Relaxed structures: amorphous Fe56B30Ta14

A learned potential made each cell by melting and quenching, and DFT then relaxed it at 0 K.

A cell of the glass, with its volume free (30 B, 56 Fe and 14 Ta atoms), relaxed in r2SCAN:
100
Lattice="10.2451 0 0 0 10.2451 0 0 0 10.2451" pbc="T T T"
B 7.835 9.723 0.003
B 5.9 4.969 0.086
Fe 0.33 6.042 0.265
B 6.89 3.324 0.373
Ta 2.313 3.944 0.399
Fe 8.559 7.782 0.395
Fe 4.764 3.416 0.634
Fe 9.086 3.988 0.606
Ta 5.912 7.172 0.58
Fe 4.446 9.406 0.725
Ta 8.587 1.546 0.91
Fe 2.814 7.497 1.145
Fe 3.402 1.338 1.191
B 8.838 5.975 1.575
Ta 1.394 9.784 1.635
Fe 0.99 2.23 1.663
Fe 4.095 5.525 1.786
Fe 6.57 9.633 1.766
B 1.845 5.833 1.913
Fe 9.06 9.485 1.992
Fe 6.175 1.974 2.094
Ta 6.966 4.663 2.26
Fe 0.128 4.766 2.372
B 4.531 7.841 2.362
B 9.363 3.01 2.479
Fe 0.092 7.27 2.466
Fe 7.704 7.343 2.679
Fe 4.21 3.071 2.825
B 5.67 6.624 2.881
Fe 3.581 9.558 2.927
B 7.602 0.68 3.05
B 7.865 2.392 3.189
Fe 2.288 4.229 3.349
Fe 9.764 1.149 3.485
B 0.555 3.089 3.518
B 8.9 5.753 3.524
Ta 2.512 7.182 3.724
Fe 2.187 1.332 3.814
Fe 0.634 9.193 4.009
Fe 4.56 5.181 4.083
Ta 5.055 0.881 4.237
Fe 5.453 8.387 4.214
Fe 8.059 9.24 4.184
Fe 6.193 3.286 4.414
Fe 8.891 3.695 4.375
Fe 0.612 5.275 4.664
Ta 6.884 6.188 4.863
Fe 9.542 7.314 4.869
Fe 3.524 3.204 5.243
B 2.73 5.414 5.165
Fe 2.755 9.438 5.181
B 9.468 0.134 5.27
Fe 7.718 1.46 5.256
B 0.908 0.416 5.474
Fe 0.772 2.564 5.47
B 8.952 5.414 5.487
B 6.597 9.809 5.514
Fe 4.37 6.876 5.792
B 5.398 4.599 5.909
B 3.528 1.161 6.144
B 8.925 2.727 6.244
Fe 7.432 4.081 6.239
B 1.755 4.435 6.227
B 8.208 9.757 6.275
Fe 1.646 6.88 6.446
Fe 4.768 9.707 6.42
Fe 10.217 8.858 6.522
Fe 6.656 8.015 6.724
Fe 10.017 4.282 6.889
Fe 3.58 4.984 7.044
Ta 5.279 2.596 7.143
Fe 2.026 0.014 7.25
Fe 8.315 6.068 7.342
Fe 6.782 0.456 7.457
Ta 9.834 1.067 7.481
Ta 2.32 2.632 7.65
Fe 3.559 8.063 7.623
Ta 5.858 5.676 7.981
B 1.307 8.562 8.064
Fe 8.336 8.991 8.233
Fe 1.48 5.051 8.347
Fe 4.019 0.531 8.404
Fe 9.984 7.177 8.422
Ta 7.994 3.047 8.479
B 4.064 3.854 8.786
B 9.6 4.963 8.847
B 7.291 7.355 8.783
Fe 5.669 8.859 8.819
B 8.13 0.719 9.032
B 5.856 3.564 9.169
Fe 2.036 7.057 9.175
Fe 0.281 3.115 9.322
B 3.715 2.249 9.475
Fe 3.91 5.728 9.62
B 4.005 7.809 9.627
Fe 2.56 9.345 9.552
Fe 1.582 1.219 9.686
Fe 10.092 9.571 9.736
Fe 7.889 5.639 9.826
Ta 5.976 1.202 9.899

A cell of the glass, with its volume free (30 B, 56 Fe and 14 Ta atoms), relaxed in r2SCAN:
100
Lattice="10.2268 0 0 0 10.2268 0 0 0 10.2268" pbc="T T T"
Fe 3.962 9.941 0.071
B 7.676 2.48 0.175
Fe 8.543 6.315 0.217
Fe 7.988 0.151 0.358
B 1.899 9.648 0.353
Fe 1.957 1.541 0.6
Fe 6.388 8.285 0.681
Fe 9.637 2.18 0.8
Ta 5.969 4.058 0.793
B 5.918 0.147 0.894
Ta 4.238 6.571 0.99
B 1.148 3.455 1.106
Fe 3.181 3.863 1.091
Fe 4.371 1.774 1.341
Fe 9.669 4.643 1.276
B 6.634 6.266 1.297
Fe 9.056 8.343 1.52
B 0.222 6.668 1.56
B 8.083 3.326 1.655
Fe 2.101 7.985 1.701
B 2.749 0.096 1.942
Fe 6.775 1.66 1.924
B 7.726 4.987 1.936
Ta 0.442 10.177 2.236
B 5.872 7.359 2.514
Ta 4.704 9.37 2.576
Ta 1.656 5.22 2.722
Fe 7.209 9.127 2.903
Fe 2.159 2.222 3.017
B 5.677 2.973 3.012
Fe 8.571 0.816 3.098
Fe 8.845 6.241 3.103
Ta 9.947 3.028 3.237
Fe 4.075 4.218 3.198
Fe 6.127 5.434 3.23
Fe 4.269 1.539 3.743
Fe 0.638 7.501 3.684
B 9.155 8.815 3.671
Ta 3.663 7.012 3.844
Fe 7.608 3.563 3.945
Fe 6.516 1.389 4.309
Ta 2.381 9.559 4.255
Fe 6.242 7.524 4.541
Fe 0.456 1.183 4.775
B 3.322 3.066 4.8
B 1.499 5.832 4.918
B 8.523 1.732 4.953
B 5.176 5.639 5.03
Fe 1.397 3.592 5.149
Fe 5.42 3.554 5.113
Fe 9.785 5.231 5.205
Fe 8.588 7.412 5.228
Fe 5.189 9.773 5.218
Fe 7.891 9.792 5.253
Fe 3.248 5.043 5.502
Fe 0.103 8.938 5.466
B 9.361 3.034 5.693
Fe 2.83 1.259 5.758
B 4.919 1.559 5.829
Ta 7.236 5.223 6.205
Fe 1.835 7.311 6.2
Fe 4.66 7.151 6.368
B 1.313 0.133 6.489
Fe 9.446 0.695 6.74
B 4.926 5.071 6.676
Ta 7.091 2.329 6.756
Fe 6.956 7.816 6.952
B 5.301 9 6.982
Fe 3.144 9.117 6.956
B 9.224 4.039 7.145
B 8.766 8.788 7.056
Fe 0.82 2.43 7.2
Ta 3.613 3.106 7.242
Fe 1.343 4.981 7.221
Fe 4.679 0.578 7.737
Fe 7.036 10.129 7.725
Ta 9.344 6.408 7.834
Fe 0.518 8.906 7.821
Fe 3.465 6.075 8.097
Fe 5.608 4.047 8.228
B 1.331 6.984 8.198
Fe 2.123 0.635 8.443
B 8.917 9.979 8.446
Fe 5.01 8.271 8.739
Fe 8.77 1.838 8.754
Fe 7.872 4.089 8.871
Ta 6.258 6.206 8.975
B 0.618 2.006 9.244
Fe 2.216 3.33 9.203
Fe 10.143 3.949 9.154
Fe 8.027 8.315 9.187
Fe 2.678 8.182 9.252
B 3.694 1.602 9.364
Fe 5.975 1.721 9.484
B 6.049 9.829 9.495
B 4.35 3.119 9.651
B 4.021 4.81 9.656
Fe 0.095 0.12 9.761
Ta 1.587 5.678 10.096
Fe 0.419 8.005 10.055

A cell of the glass, with its volume free (30 B, 56 Fe and 14 Ta atoms), relaxed in r2SCAN:
100
Lattice="10.2222 0 0 0 10.2222 0 0 0 10.2222" pbc="T T T"
Fe 2.462 7.031 0.009
Ta 8.293 8.388 0.174
Fe 4.726 0.601 0.392
B 8.241 6.019 0.4
B 4.358 2.628 0.476
B 6.781 0.046 0.62
B 1.794 5.243 0.845
B 8.806 2.527 0.938
B 3.026 1.477 0.969
Fe 6.564 2.221 0.984
Fe 10.161 6.362 1.001
Fe 0.832 8.785 1.025
Fe 0.962 1.336 1.073
Ta 5.134 8.335 1.101
Fe 0.234 3.926 1.342
Fe 5.184 4.261 1.392
Fe 8.884 0.515 1.478
Fe 2.792 3.543 1.506
B 2.888 8.2 1.677
Fe 3.5 6.095 2.002
Ta 7.888 4.376 2.172
Fe 7.686 6.953 2.205
Fe 2.64 10.15 2.348
B 9.618 7.942 2.37
Fe 4.338 2.076 2.497
B 9.729 2.385 2.457
Ta 5.799 0.211 2.858
B 0.203 9.458 2.852
B 6.055 3.221 3.016
Fe 1.558 5.012 3.031
Fe 7.963 9.164 2.965
B 6.149 8.044 3.134
Fe 7.805 1.978 3.225
Fe 5.675 5.907 3.193
Fe 1.448 7.661 3.154
Fe 1.741 2.331 3.298
Fe 9.667 6.067 3.363
Fe 9.784 0.854 3.833
B 7.782 5.717 3.924
Ta 3.975 8.357 3.916
Fe 9.857 3.724 4.133
Ta 4.059 3.984 4.183
Fe 3.61 0.929 4.527
Fe 2.948 6.177 4.64
B 6.134 8.969 4.569
Fe 1.561 9.874 4.631
Fe 5.998 1.991 4.744
B 1.727 3.964 4.912
Fe 6.832 4.254 4.909
Fe 7.009 7.212 4.912
Ta 9.622 8.385 4.906
Fe 7.606 10.208 5.046
B 2.718 2.539 5.32
B 1.908 7.919 5.308
B 5.301 0.039 5.449
Fe 0.818 5.991 5.398
Fe 0.822 1.922 5.609
Fe 8.47 2.377 5.562
Fe 8.725 5.684 5.83
B 9.541 0.306 5.867
Fe 4.814 6.336 5.962
Fe 4.53 2.189 6.506
B 5.141 4.307 6.543
Fe 3.472 8.997 6.491
B 6.443 3.136 6.586
Fe 6.109 8.625 6.635
Fe 0.34 3.927 6.664
B 7.973 7.4 6.755
Fe 2.521 0.999 6.954
B 9.811 7.377 6.988
Fe 0.932 9.33 7.036
Ta 2.904 4.097 7.053
Ta 6.949 1.007 7.211
Fe 6.649 5.708 7.327
B 0.004 5.762 7.403
Fe 9.753 1.366 7.547
Ta 2.285 6.842 7.48
Ta 8.409 3.739 7.71
Fe 8.652 9.143 7.687
B 1.31 2.52 7.796
B 4.609 5.436 7.995
Fe 4.57 0.284 8.057
B 7.037 7.611 8.277
Fe 4.601 7.677 8.407
Fe 8.651 6.391 8.605
B 1.293 1.042 8.689
Ta 5.54 3.275 8.753
Fe 0.388 7.732 8.999
Fe 6.312 9.256 9.102
Fe 2.892 2.272 9.244
Fe 0.767 5.212 9.163
B 6.168 1.04 9.374
Fe 10.169 2.703 9.439
Fe 8.167 1.251 9.533
Fe 10.126 10.077 9.498
Ta 2.658 9.626 9.614
Fe 3.46 4.914 9.695
Ta 6.063 6.067 9.94
B 1.711 3.721 10.03
Fe 7.98 4.087 9.988

A cell of the glass, with its volume free (30 B, 56 Fe and 14 Ta atoms), relaxed in r2SCAN:
100
Lattice="10.2323 0 0 0 10.2323 0 0 0 10.2323" pbc="T T T"
Fe 9.932 0.209 0.151
B 5.365 4.105 0.331
Ta 4.434 0.371 0.551
Fe 8.801 2.497 0.63
Ta 1.479 6.792 0.737
Fe 5.442 6.183 0.832
Fe 9.192 7.536 0.913
Fe 6.114 2.222 0.97
Fe 2.993 2.471 1.06
Fe 3.488 8.059 1.058
Ta 6.366 8.502 1.142
B 8.441 9.41 1.058
Fe 7.434 4.476 1.346
Fe 3.414 5.183 1.504
Fe 1.989 10.038 1.517
B 7.535 6.514 1.59
Fe 1.273 4.264 1.656
B 9.392 3.847 2.119
Fe 7.974 0.916 2.194
Ta 0.473 1.856 2.211
Fe 10.053 9.353 2.375
B 4.593 2.143 2.499
Fe 5.323 4.099 2.474
B 0.421 7.457 2.628
B 4.109 9.192 2.607
Fe 9.387 5.845 2.695
Fe 5.586 0.357 3.019
B 6.335 2.232 2.987
Fe 4.351 6.924 2.974
Fe 2.118 8.438 3.338
Fe 3.172 0.888 3.379
Fe 2.885 3.378 3.363
Fe 6.745 6.195 3.406
Fe 7.888 9.072 3.418
B 1.223 0.123 3.527
Fe 1.789 6.018 3.606
Ta 7.849 3.663 3.876
Fe 0.307 3.901 3.93
Fe 5.624 8.554 4.137
Fe 9.562 0.613 4.239
Fe 4.338 5.059 4.434
B 3.729 9.417 4.399
Fe 9.871 7.848 4.524
Fe 7.3 1.223 4.641
Fe 5.145 2.745 4.645
B 8.467 5.895 4.662
Fe 1.269 1.916 4.766
B 0.016 5.709 4.894
B 5.396 6.737 5.001
Fe 3.387 7.429 5.315
Fe 7.451 7.589 5.419
B 6.895 9.57 5.436
Fe 5.251 0.392 5.529
B 8.881 2.189 5.652
Ta 1.533 9.64 5.74
Fe 3.322 1.615 5.774
Ta 2.222 4.332 5.889
Fe 9.15 4.272 5.936
Fe 6.698 5.36 5.985
Fe 1.251 6.85 6.121
B 3.752 9.526 6.143
Fe 8.761 9.71 6.133
B 10.207 1.126 6.271
B 0.29 2.899 6.263
B 4.494 5.956 6.381
Fe 6.949 2.938 6.601
Fe 4.595 3.915 6.746
Fe 9.107 6.565 6.651
B 10.103 8.319 6.929
B 5.128 1.952 6.96
Ta 5.493 8.149 6.958
Fe 6.888 0.566 7.4
B 3.135 8.607 7.407
Fe 1.591 1.821 7.513
B 3.474 2.477 7.629
B 7.227 6.75 7.745
B 1.421 8.254 7.679
Fe 0.554 4.515 7.762
Fe 2.911 6.542 7.873
Fe 4.261 0.31 8
Fe 8.193 4.867 8.002
Fe 0.1 10.103 8.007
Ta 9.145 2.199 8.121
Ta 5.414 5.455 8.542
Fe 0.178 6.901 8.713
Ta 8.309 8.659 8.669
B 5.892 1.134 9.141
Fe 4.798 2.757 9.105
B 6.308 7.631 9.076
B 6.02 9.503 9.08
B 2.974 1.722 9.196
Fe 4.344 8.147 9.243
Fe 7.105 3.271 9.344
Ta 2.619 4.241 9.264
Ta 2.136 9.678 9.302
Fe 0.96 2.173 9.825
Fe 7.698 6.271 9.812
Fe 7.576 0.549 9.929
B 3.594 6.338 9.931
Ta 9.745 4.679 10.089
